Relaxed structures from a DFT study of the etch step (*O)SiF3 + HBr(g) → *OH + SiBrF3(g) (HBr breaking the last Si-O back bond; once the site has reacted with 1 HF) on α-quartz SiO2(0001) with 9.7 geminal silanols per nm²

They can include metastable forms, forms that only their symmetry keeps from distorting, and reference structures, such as a clean host or a free molecule. Many lattices were held, and may come from another functional. Learned potentials proposed many of the starting structures, and made any amorphous part.

A slab (1 Br, 3 F, 28 H, 82 O and 35 Si atoms), relaxed in r2SCAN+rVV10 with the first 56 atoms held:
149
Lattice="12.8783 0 0 -6.4392 11.153 0 0 0 25" pbc="T T F"
O 4.898 0.035 6
H 0.004 0.703 6.009
O 0.299 1.628 6
H 8.283 2.296 6.009
O 8.578 3.221 6
H 3.683 3.89 6.009
O 3.978 4.815 6
H -0.916 5.483 6.009
O -0.621 6.408 6
H 7.363 7.076 6.009
O 7.658 8.001 6
H 2.764 8.669 6.009
O 3.058 9.595 6
H -1.836 10.263 6.009
H 6.634 0.006 6.192
H 2.035 1.599 6.192
H 10.314 3.192 6.192
H 5.714 4.786 6.192
H 1.115 6.379 6.192
H -3.484 7.972 6.192
H 4.794 9.565 6.192
O 7.541 0.274 6.441
O 2.942 1.867 6.441
O -1.658 3.46 6.441
O 6.621 5.053 6.441
O 2.022 6.647 6.441
O -2.578 8.24 6.441
O 5.701 9.833 6.441
Si 4.106 0.968 7.098
Si -0.493 2.562 7.098
Si 7.786 4.155 7.098
Si 3.187 5.748 7.098
Si -1.413 7.341 7.098
Si 6.866 8.935 7.098
Si 2.267 10.528 7.098
O 9.677 0.513 7.697
O 5.077 2.107 7.697
O 0.478 3.7 7.697
O 8.757 5.293 7.697
O 4.157 6.887 7.697
O -0.442 8.48 7.697
O -5.042 10.073 7.697
O -0.869 1.538 8.291
O 7.41 3.131 8.291
O 2.81 4.724 8.291
O -1.789 6.317 8.291
O 6.49 7.911 8.291
O 1.891 9.504 8.291
O -2.709 11.097 8.291
Si 10.744 0.739 8.89
Si 6.144 2.333 8.89
Si 1.545 3.926 8.89
Si -3.054 5.519 8.89
Si 5.225 7.113 8.89
Si 0.625 8.706 8.89
Si -3.974 10.299 8.89
O 6.639 0.913 9.473
O 2.051 2.517 9.496
O 10.306 4.105 9.491
O 5.699 5.691 9.48
O 1.086 7.292 9.515
O -3.494 8.882 9.478
O 4.798 10.471 9.466
O 10.038 1.564 10.079
O 5.478 3.158 10.106
O 0.854 4.758 10.088
O 9.136 6.379 10.095
O 4.53 7.938 10.089
O -0.072 9.543 10.084
O -4.642 11.135 10.101
Si 1.75 1.48 10.697
Si 9.985 3.058 10.681
Si 5.421 4.659 10.693
Si 0.823 6.242 10.72
Si -3.73 7.875 10.718
Si 4.467 9.44 10.663
Si -0.121 11.039 10.678
O 4.851 0.136 11.296
O 0.268 1.692 11.306
O 8.515 3.29 11.297
O 3.955 4.835 11.342
O 2.995 9.685 11.272
O -0.61 6.428 11.437
O 7.758 8.211 11.482
O -1.785 3.245 11.841
O 6.547 4.921 11.824
O 1.968 6.452 11.842
O -2.55 8.102 11.789
O 5.571 9.652 11.823
O 7.409 0.088 11.855
O 2.839 1.683 11.883
Si 2.314 10.576 12.439
Si 4.137 0.945 12.499
Si -0.458 2.579 12.451
Si 7.846 4.203 12.456
Si 3.249 5.724 12.494
Si -1.332 7.368 12.541
Si 6.859 9.017 12.544
O 9.784 0.558 12.93
O 0.566 3.707 12.961
O 8.939 5.262 12.983
O 4.306 6.805 13.034
O -0.282 8.461 13.101
O 5.171 1.989 13.157
O -5.192 10.338 13.162
H -5.815 11.041 13.426
O -0.811 1.601 13.701
O 7.4 3.3 13.711
O 1.98 9.658 13.726
O -2.733 11.056 13.653
O 2.802 4.814 13.755
O -1.85 6.555 13.83
O 6.43 8.111 13.789
Si 10.755 0.779 14.217
Si 6.228 2.383 14.325
Si 1.502 4 14.253
Si -3.002 5.508 14.298
Si 5.233 7.164 14.316
F -3.825 8.678 14.322
Si 0.755 8.778 14.303
Si -3.691 10.224 14.621
O -2.079 4.248 14.772
O 4.973 10.6 14.814
O 2.092 2.655 14.937
O 7.034 1.155 14.997
O 6.03 5.93 14.983
O 1.478 7.493 14.968
H 10.385 3.431 15.119
H 4.538 9.774 15.101
H 6.7 0.25 15.189
H -0.34 4.758 15.224
H 5.651 5.062 15.231
H 1.042 6.631 15.155
H 8.972 1.558 15.308
O 9.937 1.705 15.286
O 0.625 4.933 15.272
H 3.347 7.796 15.331
O 5.462 3.328 15.416
H 8.012 6.133 15.366
O 4.3 8.009 15.358
O 0.014 9.735 15.403
H 1.541 2.119 15.515
O 8.96 6.002 15.525
F -4.787 11 15.472
H -0.918 9.594 15.631
F -2.65 10.038 15.887
H 4.778 2.929 15.975
H 3.766 0.368 17.175
Br 3.812 1.6 17.903

A slab (1 Br, 3 F, 28 H, 82 O and 35 Si atoms), relaxed in r2SCAN+rVV10 with the first 56 atoms held:
149
Lattice="12.8783 0 0 -6.4392 11.153 0 0 0 25" pbc="T T F"
O 4.898 0.035 6
H 0.004 0.703 6.009
O 0.299 1.628 6
H 8.283 2.296 6.009
O 8.578 3.221 6
H 3.683 3.89 6.009
O 3.978 4.815 6
H -0.916 5.483 6.009
O -0.621 6.408 6
H 7.363 7.076 6.009
O 7.658 8.001 6
H 2.764 8.669 6.009
O 3.058 9.595 6
H -1.836 10.263 6.009
H 6.634 0.006 6.192
H 2.035 1.599 6.192
H 10.314 3.192 6.192
H 5.714 4.786 6.192
H 1.115 6.379 6.192
H -3.484 7.972 6.192
H 4.794 9.565 6.192
O 7.541 0.274 6.441
O 2.942 1.867 6.441
O -1.658 3.46 6.441
O 6.621 5.053 6.441
O 2.022 6.647 6.441
O -2.578 8.24 6.441
O 5.701 9.833 6.441
Si 4.106 0.968 7.098
Si -0.493 2.562 7.098
Si 7.786 4.155 7.098
Si 3.187 5.748 7.098
Si -1.413 7.341 7.098
Si 6.866 8.935 7.098
Si 2.267 10.528 7.098
O 9.677 0.513 7.697
O 5.077 2.107 7.697
O 0.478 3.7 7.697
O 8.757 5.293 7.697
O 4.157 6.887 7.697
O -0.442 8.48 7.697
O -5.042 10.073 7.697
O -0.869 1.538 8.291
O 7.41 3.131 8.291
O 2.81 4.724 8.291
O -1.789 6.317 8.291
O 6.49 7.911 8.291
O 1.891 9.504 8.291
O -2.709 11.097 8.291
Si 10.744 0.739 8.89
Si 6.144 2.333 8.89
Si 1.545 3.926 8.89
Si -3.054 5.519 8.89
Si 5.225 7.113 8.89
Si 0.625 8.706 8.89
Si -3.974 10.299 8.89
O 6.667 0.916 9.452
O 2.054 2.525 9.519
O 10.296 4.108 9.504
O 5.696 5.691 9.482
O 1.074 7.287 9.51
O -3.488 8.881 9.47
O 4.781 10.469 9.477
O 10.051 1.572 10.087
O 5.473 3.158 10.105
O 0.849 4.756 10.088
O 9.127 6.378 10.089
O 4.514 7.937 10.081
O -0.057 9.547 10.084
O -4.647 11.137 10.095
Si 1.759 1.473 10.716
Si 10.002 3.061 10.701
Si 5.422 4.659 10.695
Si 0.802 6.24 10.713
Si -3.758 7.875 10.704
Si 4.448 9.434 10.672
Si -0.101 11.049 10.659
O 4.861 0.153 11.238
O 0.281 1.699 11.33
O 2.975 9.674 11.29
O 8.54 3.275 11.353
O 3.962 4.85 11.36
O -0.647 6.407 11.411
O 7.714 8.205 11.432
O 7.42 0.117 11.844
O -1.751 3.267 11.844
O 6.557 4.916 11.817
O 1.948 6.461 11.835
O -2.598 8.099 11.804
O 5.535 9.636 11.842
O 2.851 1.646 11.905
Si 2.313 10.592 12.448
Si 4.183 0.93 12.484
Si -0.433 2.593 12.47
Si 7.852 4.219 12.476
Si 3.253 5.775 12.481
Si -1.349 7.371 12.507
Si 6.87 9.046 12.521
O 9.813 0.547 12.941
O 0.615 3.701 12.99
O 8.94 5.295 12.981
O 4.308 6.87 13.001
O -0.249 8.45 12.983
O 5.235 1.996 13.082
O -5.124 10.302 13.088
H -3.412 10.56 13.591
H -5.654 10.903 13.633
O -0.819 1.67 13.747
O -2.574 11.053 13.704
O 7.389 3.375 13.771
O 2.81 4.914 13.783
O -1.853 6.603 13.835
O 6.472 8.124 13.782
O 1.924 9.717 13.753
Si 10.763 0.815 14.235
Si 6.187 2.443 14.313
Si 1.52 4.08 14.277
Si -3.019 5.568 14.3
Si 5.239 7.213 14.29
Si 0.632 8.886 14.268
H -1.194 10.066 14.743
O -2.117 4.311 14.813
O 5.008 10.665 14.877
O 2.221 2.802 15.015
O 5.987 5.954 14.971
O 7 1.26 15.064
H 10.352 3.473 15.117
O 1.308 7.689 15.119
F -3.509 8.886 15.112
H 4.58 9.819 15.118
H 6.635 0.365 15.234
H -0.361 4.792 15.209
H 5.573 5.092 15.182
O -0.333 9.868 15.162
H 8.943 1.595 15.287
O 9.908 1.744 15.276
H 4.303 3.145 15.3
O 5.254 3.34 15.321
O 0.6 4.987 15.273
H 7.959 6.136 15.34
H 0.9 6.812 15.258
H 3.349 7.897 15.3
O 4.305 8.079 15.32
H 1.688 2.164 15.498
O 8.921 6.128 15.488
F -4.769 10.837 16.094
Si -4.307 9.354 16.38
F 7.285 8.486 16.575
Br -3.045 9.289 18.124

A slab (1 Br, 3 F, 28 H, 82 O and 35 Si atoms), relaxed in r2SCAN+rVV10 with the first 56 atoms held:
149
Lattice="12.8783 0 0 -6.4392 11.153 0 0 0 25" pbc="T T F"
O 4.898 0.035 6
H 0.004 0.703 6.009
O 0.299 1.628 6
H 8.283 2.296 6.009
O 8.578 3.221 6
H 3.683 3.89 6.009
O 3.978 4.815 6
H -0.916 5.483 6.009
O -0.621 6.408 6
H 7.363 7.076 6.009
O 7.658 8.001 6
H 2.764 8.669 6.009
O 3.058 9.595 6
H -1.836 10.263 6.009
H 6.634 0.006 6.192
H 2.035 1.599 6.192
H 10.314 3.192 6.192
H 5.714 4.786 6.192
H 1.115 6.379 6.192
H -3.484 7.972 6.192
H 4.794 9.565 6.192
O 7.541 0.274 6.441
O 2.942 1.867 6.441
O -1.658 3.46 6.441
O 6.621 5.053 6.441
O 2.022 6.647 6.441
O -2.578 8.24 6.441
O 5.701 9.833 6.441
Si 4.106 0.968 7.098
Si -0.493 2.562 7.098
Si 7.786 4.155 7.098
Si 3.187 5.748 7.098
Si -1.413 7.341 7.098
Si 6.866 8.935 7.098
Si 2.267 10.528 7.098
O 9.677 0.513 7.697
O 5.077 2.107 7.697
O 0.478 3.7 7.697
O 8.757 5.293 7.697
O 4.157 6.887 7.697
O -0.442 8.48 7.697
O -5.042 10.073 7.697
O -0.869 1.538 8.291
O 7.41 3.131 8.291
O 2.81 4.724 8.291
O -1.789 6.317 8.291
O 6.49 7.911 8.291
O 1.891 9.504 8.291
O -2.709 11.097 8.291
Si 10.744 0.739 8.89
Si 6.144 2.333 8.89
Si 1.545 3.926 8.89
Si -3.054 5.519 8.89
Si 5.225 7.113 8.89
Si 0.625 8.706 8.89
Si -3.974 10.299 8.89
O 6.626 0.912 9.478
O 2.059 2.529 9.524
O 10.318 4.101 9.472
O 5.692 5.693 9.489
O 1.096 7.3 9.527
O -3.484 8.884 9.475
O 4.801 10.47 9.459
O 10.028 1.561 10.074
O 5.477 3.161 10.105
O 0.85 4.769 10.083
O 9.144 6.379 10.097
O 4.494 7.931 10.068
O -0.073 9.548 10.086
O -4.643 11.144 10.092
Si 4.438 9.431 10.642
Si 1.753 1.476 10.715
Si 9.973 3.059 10.658
Si 5.417 4.659 10.7
Si 0.832 6.248 10.729
Si -3.737 7.88 10.716
Si -0.125 11.041 10.688
O 8.499 3.313 11.249
O 2.958 9.703 11.22
O 4.856 0.134 11.335
O 0.261 1.703 11.3
O 3.955 4.819 11.366
O 7.734 8.211 11.443
O -0.597 6.456 11.451
O -1.815 3.243 11.833
O 6.541 4.929 11.83
O -2.562 8.109 11.798
O 5.505 9.607 11.827
O 7.409 0.112 11.859
O 2.831 1.658 11.921
O 1.976 6.436 11.86
Si -0.48 2.59 12.429
Si 7.856 4.216 12.43
Si 2.323 10.59 12.413
Si 4.156 0.962 12.533
Si 3.255 5.709 12.521
Si -1.334 7.39 12.55
Si 6.855 9.049 12.508
O 9.813 0.555 12.906
O 0.53 3.743 12.921
O 8.951 5.273 12.955
O -5.213 10.38 13.019
O 4.317 6.775 13.072
O -0.293 8.487 13.129
O 5.18 2.04 13.158
H -5.834 11.021 13.399
O -0.808 1.642 13.711
O 7.446 3.288 13.677
O 2.003 9.662 13.694
O -2.648 11.107 13.75
O 2.785 4.789 13.779
O -1.852 6.567 13.833
O 6.464 8.129 13.766
Si 10.759 0.793 14.209
Si 1.428 4.049 14.225
Si 6.26 2.408 14.317
Si -3.015 5.526 14.285
Si 5.277 7.188 14.316
Si 0.789 8.788 14.298
F -3.716 8.779 14.448
O -2.095 4.266 14.772
Si -3.454 10.275 14.832
O 5 10.634 14.821
O 1.511 7.496 14.944
O 7.043 1.171 14.996
H 1.203 1.965 15.047
O 1.878 2.653 14.966
O 6.083 5.97 15.002
H 10.367 3.447 15.112
H 1.055 6.645 15.137
H 4.584 9.792 15.096
H 6.722 0.261 15.189
H -0.389 4.824 15.215
O 0.577 5.013 15.226
H 5.722 5.091 15.242
H 8.957 1.56 15.282
O 9.921 1.715 15.264
H 7.985 6.144 15.342
H 3.395 7.826 15.332
O 4.345 8.05 15.349
O 5.543 3.383 15.412
O 0.114 9.76 15.426
O 8.939 6.032 15.497
F -4.689 11.015 15.474
H -0.753 9.572 15.809
F -2.47 10.119 16.08
H 5.052 3.002 16.161
H 2.713 2.469 16.456
Br 3.498 2.198 17.661

A slab (1 Br, 3 F, 28 H, 82 O and 35 Si atoms), relaxed in r2SCAN+rVV10 with the first 56 atoms held:
149
Lattice="12.8783 0 0 -6.4392 11.153 0 0 0 25" pbc="T T F"
O 4.898 0.035 6
H 0.004 0.703 6.009
O 0.299 1.628 6
H 8.283 2.296 6.009
O 8.578 3.221 6
H 3.683 3.89 6.009
O 3.978 4.815 6
H -0.916 5.483 6.009
O -0.621 6.408 6
H 7.363 7.076 6.009
O 7.658 8.001 6
H 2.764 8.669 6.009
O 3.058 9.595 6
H -1.836 10.263 6.009
H 6.634 0.006 6.192
H 2.035 1.599 6.192
H 10.314 3.192 6.192
H 5.714 4.786 6.192
H 1.115 6.379 6.192
H -3.484 7.972 6.192
H 4.794 9.565 6.192
O 7.541 0.274 6.441
O 2.942 1.867 6.441
O -1.658 3.46 6.441
O 6.621 5.053 6.441
O 2.022 6.647 6.441
O -2.578 8.24 6.441
O 5.701 9.833 6.441
Si 4.106 0.968 7.098
Si -0.493 2.562 7.098
Si 7.786 4.155 7.098
Si 3.187 5.748 7.098
Si -1.413 7.341 7.098
Si 6.866 8.935 7.098
Si 2.267 10.528 7.098
O 9.677 0.513 7.697
O 5.077 2.107 7.697
O 0.478 3.7 7.697
O 8.757 5.293 7.697
O 4.157 6.887 7.697
O -0.442 8.48 7.697
O -5.042 10.073 7.697
O -0.869 1.538 8.291
O 7.41 3.131 8.291
O 2.81 4.724 8.291
O -1.789 6.317 8.291
O 6.49 7.911 8.291
O 1.891 9.504 8.291
O -2.709 11.097 8.291
Si 10.744 0.739 8.89
Si 6.144 2.333 8.89
Si 1.545 3.926 8.89
Si -3.054 5.519 8.89
Si 5.225 7.113 8.89
Si 0.625 8.706 8.89
Si -3.974 10.299 8.89
O 6.635 0.91 9.472
O 2.048 2.516 9.495
O 10.301 4.109 9.504
O 5.705 5.692 9.476
O 1.082 7.285 9.498
O -3.492 8.884 9.479
O 4.794 10.47 9.468
O 10.051 1.57 10.085
O 5.479 3.16 10.105
O 0.858 4.757 10.094
O 9.134 6.383 10.093
O 4.524 7.937 10.086
O -0.067 9.536 10.087
O -4.651 11.134 10.095
Si 1.743 1.476 10.694
Si 10.001 3.06 10.7
Si 5.432 4.661 10.691
Si 0.827 6.247 10.712
Si -3.732 7.877 10.719
Si 4.463 9.438 10.665
Si -0.125 11.033 10.674
O 4.836 0.11 11.276
O 0.265 1.69 11.306
O 8.535 3.276 11.336
O 3.968 4.845 11.344
O 2.99 9.687 11.271
O -0.597 6.437 11.444
O 7.757 8.215 11.483
O -1.755 3.262 11.847
O 6.565 4.923 11.813
O 1.983 6.477 11.818
O -2.55 8.099 11.79
O 5.564 9.648 11.826
O 7.4 0.088 11.854
O 2.834 1.671 11.879
Si 2.309 10.58 12.437
Si 4.137 0.931 12.476
Si -0.443 2.571 12.466
Si 7.852 4.207 12.475
Si 3.265 5.762 12.475
Si -1.327 7.377 12.544
Si 6.863 9.029 12.546
O 9.776 0.565 12.928
O 0.619 3.656 12.997
O 8.947 5.266 12.996
O 4.325 6.844 13.005
O 5.188 1.983 13.09
O -0.29 8.481 13.107
O -5.189 10.351 13.144
H -5.813 11.044 13.433
O -0.817 1.591 13.705
O 7.376 3.333 13.741
O 1.975 9.667 13.728
O -2.711 11.066 13.66
O 2.813 4.877 13.751
O -1.836 6.557 13.832
O 6.445 8.125 13.799
Si 10.742 0.781 14.22
Si 6.181 2.406 14.302
Si 1.549 4.02 14.271
Si -2.987 5.513 14.305
Si 5.24 7.178 14.306
F -3.803 8.703 14.345
Si 0.746 8.797 14.311
Si -3.655 10.245 14.65
O -2.063 4.252 14.776
O 4.95 10.601 14.823
O 7.002 1.205 15.005
O 2.27 2.74 14.976
O 6.019 5.926 14.961
O 1.467 7.504 14.966
H 10.4 3.433 15.121
H 4.515 9.774 15.108
H 6.669 0.307 15.221
H -0.325 4.726 15.224
H 5.618 5.064 15.193
H 1.028 6.652 15.172
H 8.959 1.588 15.296
O 9.926 1.721 15.279
O 5.29 3.313 15.334
O 0.639 4.906 15.295
H 3.345 7.79 15.323
H 4.341 3.11 15.375
H 8.034 6.145 15.374
O 4.296 8.008 15.35
O 0.017 9.756 15.414
O 8.981 6.01 15.534
F -4.773 11.029 15.458
H 1.845 2.261 15.697
H -0.907 9.61 15.668
F -2.634 10.076 15.921
H 3.444 0.315 17.462
Br 3.231 1.569 18.107

A slab (1 Br, 3 F, 28 H, 82 O and 35 Si atoms), relaxed in r2SCAN+rVV10 with the first 56 atoms held:
149
Lattice="12.8783 0 0 -6.4392 11.153 0 0 0 25" pbc="T T F"
O 4.898 0.035 6
H 0.004 0.703 6.009
O 0.299 1.628 6
H 8.283 2.296 6.009
O 8.578 3.221 6
H 3.683 3.89 6.009
O 3.978 4.815 6
H -0.916 5.483 6.009
O -0.621 6.408 6
H 7.363 7.076 6.009
O 7.658 8.001 6
H 2.764 8.669 6.009
O 3.058 9.595 6
H -1.836 10.263 6.009
H 6.634 0.006 6.192
H 2.035 1.599 6.192
H 10.314 3.192 6.192
H 5.714 4.786 6.192
H 1.115 6.379 6.192
H -3.484 7.972 6.192
H 4.794 9.565 6.192
O 7.541 0.274 6.441
O 2.942 1.867 6.441
O -1.658 3.46 6.441
O 6.621 5.053 6.441
O 2.022 6.647 6.441
O -2.578 8.24 6.441
O 5.701 9.833 6.441
Si 4.106 0.968 7.098
Si -0.493 2.562 7.098
Si 7.786 4.155 7.098
Si 3.187 5.748 7.098
Si -1.413 7.341 7.098
Si 6.866 8.935 7.098
Si 2.267 10.528 7.098
O 9.677 0.513 7.697
O 5.077 2.107 7.697
O 0.478 3.7 7.697
O 8.757 5.293 7.697
O 4.157 6.887 7.697
O -0.442 8.48 7.697
O -5.042 10.073 7.697
O -0.869 1.538 8.291
O 7.41 3.131 8.291
O 2.81 4.724 8.291
O -1.789 6.317 8.291
O 6.49 7.911 8.291
O 1.891 9.504 8.291
O -2.709 11.097 8.291
Si 10.744 0.739 8.89
Si 6.144 2.333 8.89
Si 1.545 3.926 8.89
Si -3.054 5.519 8.89
Si 5.225 7.113 8.89
Si 0.625 8.706 8.89
Si -3.974 10.299 8.89
O 6.625 0.912 9.479
O 2.058 2.53 9.525
O 10.317 4.101 9.473
O 5.693 5.694 9.489
O 1.095 7.3 9.527
O -3.482 8.884 9.476
O 4.803 10.47 9.46
O 10.029 1.561 10.075
O 5.477 3.161 10.105
O 0.849 4.77 10.083
O 9.145 6.379 10.098
O 4.492 7.932 10.067
O -0.072 9.547 10.087
O -4.643 11.143 10.093
Si 4.436 9.431 10.642
Si 1.752 1.475 10.715
Si 9.974 3.06 10.659
Si 5.417 4.658 10.7
Si 0.831 6.248 10.729
Si -3.738 7.879 10.716
Si -0.126 11.04 10.689
O 2.956 9.706 11.218
O 4.854 0.132 11.335
O 0.261 1.702 11.301
O 8.501 3.312 11.254
O 3.955 4.82 11.365
O 7.731 8.209 11.438
O -0.597 6.458 11.451
O -1.813 3.244 11.833
O 6.542 4.928 11.831
O -2.567 8.108 11.804
O 5.501 9.601 11.829
O 7.406 0.112 11.862
O 2.83 1.658 11.921
O 1.976 6.439 11.858
Si -0.48 2.589 12.43
Si 7.857 4.217 12.433
Si 2.321 10.59 12.414
Si 4.157 0.966 12.531
Si 3.256 5.712 12.518
Si 6.855 9.047 12.506
Si -1.335 7.391 12.551
O 9.81 0.555 12.909
O 0.532 3.74 12.925
O 8.951 5.276 12.955
O -5.212 10.375 13.015
O 5.182 2.048 13.149
O 4.32 6.777 13.068
O -0.296 8.489 13.13
H -5.829 11.008 13.415
O -0.811 1.644 13.714
O 7.447 3.292 13.682
O 2.005 9.657 13.693
O 2.785 4.794 13.778
O -1.85 6.567 13.835
O 6.47 8.125 13.765
O -2.644 11.119 13.756
Si 10.759 0.792 14.21
Si 1.432 4.049 14.226
Si 6.258 2.41 14.315
Si -3.015 5.526 14.286
Si 5.28 7.186 14.313
Si 0.79 8.785 14.297
F -3.693 8.799 14.488
O -2.097 4.265 14.772
O 5.001 10.633 14.82
O 1.507 7.492 14.945
Si -3.438 10.3 14.856
O 7.04 1.172 14.992
O 1.893 2.657 14.969
O 6.084 5.966 14.998
H 1.226 1.963 15.055
H 10.365 3.446 15.112
H 1.051 6.64 15.135
H 4.586 9.79 15.093
H 6.717 0.264 15.188
H -0.387 4.821 15.214
O 0.579 5.008 15.23
H 5.72 5.088 15.241
H 8.959 1.559 15.288
O 9.923 1.712 15.269
H 7.984 6.142 15.343
H 3.399 7.822 15.33
O 4.348 8.046 15.347
O 5.538 3.381 15.41
O 0.121 9.76 15.427
O 8.939 6.032 15.497
F -4.687 11.036 15.475
H -0.731 9.562 15.837
F -2.459 10.178 16.109
H 5.049 3.001 16.161
H 2.699 2.514 16.48
Br 3.476 2.278 17.697

A slab (1 Br, 3 F, 28 H, 82 O and 35 Si atoms), relaxed in r2SCAN+rVV10 with the first 56 atoms held:
149
Lattice="12.8783 0 0 -6.4392 11.153 0 0 0 25" pbc="T T F"
O 4.898 0.035 6
H 0.004 0.703 6.009
O 0.299 1.628 6
H 8.283 2.296 6.009
O 8.578 3.221 6
H 3.683 3.89 6.009
O 3.978 4.815 6
H -0.916 5.483 6.009
O -0.621 6.408 6
H 7.363 7.076 6.009
O 7.658 8.001 6
H 2.764 8.669 6.009
O 3.058 9.595 6
H -1.836 10.263 6.009
H 6.634 0.006 6.192
H 2.035 1.599 6.192
H 10.314 3.192 6.192
H 5.714 4.786 6.192
H 1.115 6.379 6.192
H -3.484 7.972 6.192
H 4.794 9.565 6.192
O 7.541 0.274 6.441
O 2.942 1.867 6.441
O -1.658 3.46 6.441
O 6.621 5.053 6.441
O 2.022 6.647 6.441
O -2.578 8.24 6.441
O 5.701 9.833 6.441
Si 4.106 0.968 7.098
Si -0.493 2.562 7.098
Si 7.786 4.155 7.098
Si 3.187 5.748 7.098
Si -1.413 7.341 7.098
Si 6.866 8.935 7.098
Si 2.267 10.528 7.098
O 9.677 0.513 7.697
O 5.077 2.107 7.697
O 0.478 3.7 7.697
O 8.757 5.293 7.697
O 4.157 6.887 7.697
O -0.442 8.48 7.697
O -5.042 10.073 7.697
O -0.869 1.538 8.291
O 7.41 3.131 8.291
O 2.81 4.724 8.291
O -1.789 6.317 8.291
O 6.49 7.911 8.291
O 1.891 9.504 8.291
O -2.709 11.097 8.291
Si 10.744 0.739 8.89
Si 6.144 2.333 8.89
Si 1.545 3.926 8.89
Si -3.054 5.519 8.89
Si 5.225 7.113 8.89
Si 0.625 8.706 8.89
Si -3.974 10.299 8.89
O 6.634 0.91 9.473
O 2.048 2.517 9.499
O 10.3 4.108 9.504
O 5.706 5.692 9.476
O 1.083 7.285 9.498
O -3.49 8.885 9.48
O 4.795 10.469 9.465
O 10.051 1.569 10.086
O 5.479 3.16 10.105
O 0.857 4.758 10.093
O 9.135 6.383 10.093
O 4.521 7.936 10.084
O -0.067 9.536 10.088
O -4.651 11.134 10.094
Si 1.743 1.475 10.697
Si 10 3.06 10.7
Si 5.433 4.662 10.691
Si 0.827 6.248 10.712
Si -3.734 7.878 10.72
Si 4.46 9.438 10.662
Si -0.125 11.033 10.675
O 4.836 0.108 11.278
O 0.264 1.689 11.307
O 8.535 3.275 11.338
O 3.968 4.846 11.343
O 2.985 9.69 11.263
O -0.597 6.441 11.445
O 7.753 8.216 11.479
O -1.755 3.263 11.846
O 6.566 4.922 11.813
O 1.983 6.478 11.818
O -2.554 8.099 11.794
O 5.556 9.643 11.826
O 7.398 0.088 11.857
O 2.833 1.667 11.883
Si 2.309 10.58 12.434
Si 4.139 0.932 12.478
Si -0.444 2.571 12.466
Si 7.852 4.207 12.475
Si 3.267 5.764 12.473
Si -1.329 7.379 12.545
Si 6.863 9.036 12.542
O 9.777 0.564 12.925
O 0.621 3.655 12.996
O 8.948 5.266 12.995
O 4.328 6.845 13.002
O 5.189 1.989 13.087
O -0.292 8.483 13.11
O -5.189 10.357 13.128
H -5.812 11.045 13.429
O -0.82 1.596 13.708
O 7.376 3.336 13.744
O 2.814 4.88 13.75
O 1.981 9.663 13.723
O -2.7 11.072 13.671
O -1.835 6.557 13.834
O 6.45 8.129 13.797
Si 10.74 0.783 14.219
Si 6.18 2.408 14.302
Si 1.551 4.022 14.27
Si -2.987 5.513 14.306
Si 5.245 7.182 14.301
Si 0.753 8.794 14.308
F -3.789 8.72 14.38
Si -3.624 10.258 14.681
O -2.064 4.253 14.777
O 4.947 10.604 14.827
O 6.999 1.207 15.008
O 2.274 2.746 14.979
O 6.024 5.928 14.955
O 1.471 7.499 14.961
H 10.399 3.433 15.119
H 4.513 9.776 15.106
H 6.673 0.305 15.216
H -0.325 4.728 15.22
H 5.621 5.068 15.19
H 1.03 6.647 15.165
H 8.953 1.589 15.292
O 9.92 1.723 15.275
O 5.288 3.313 15.335
O 0.639 4.91 15.291
H 3.349 7.788 15.319
O 4.3 8.008 15.348
H 4.337 3.117 15.367
H 8.031 6.144 15.372
O 0.035 9.756 15.417
O 8.979 6.013 15.533
F -4.762 11.038 15.461
H 1.851 2.272 15.706
H -0.88 9.602 15.694
F -2.609 10.107 15.951
H 3.361 0.338 17.539
Br 3.084 1.6 18.14
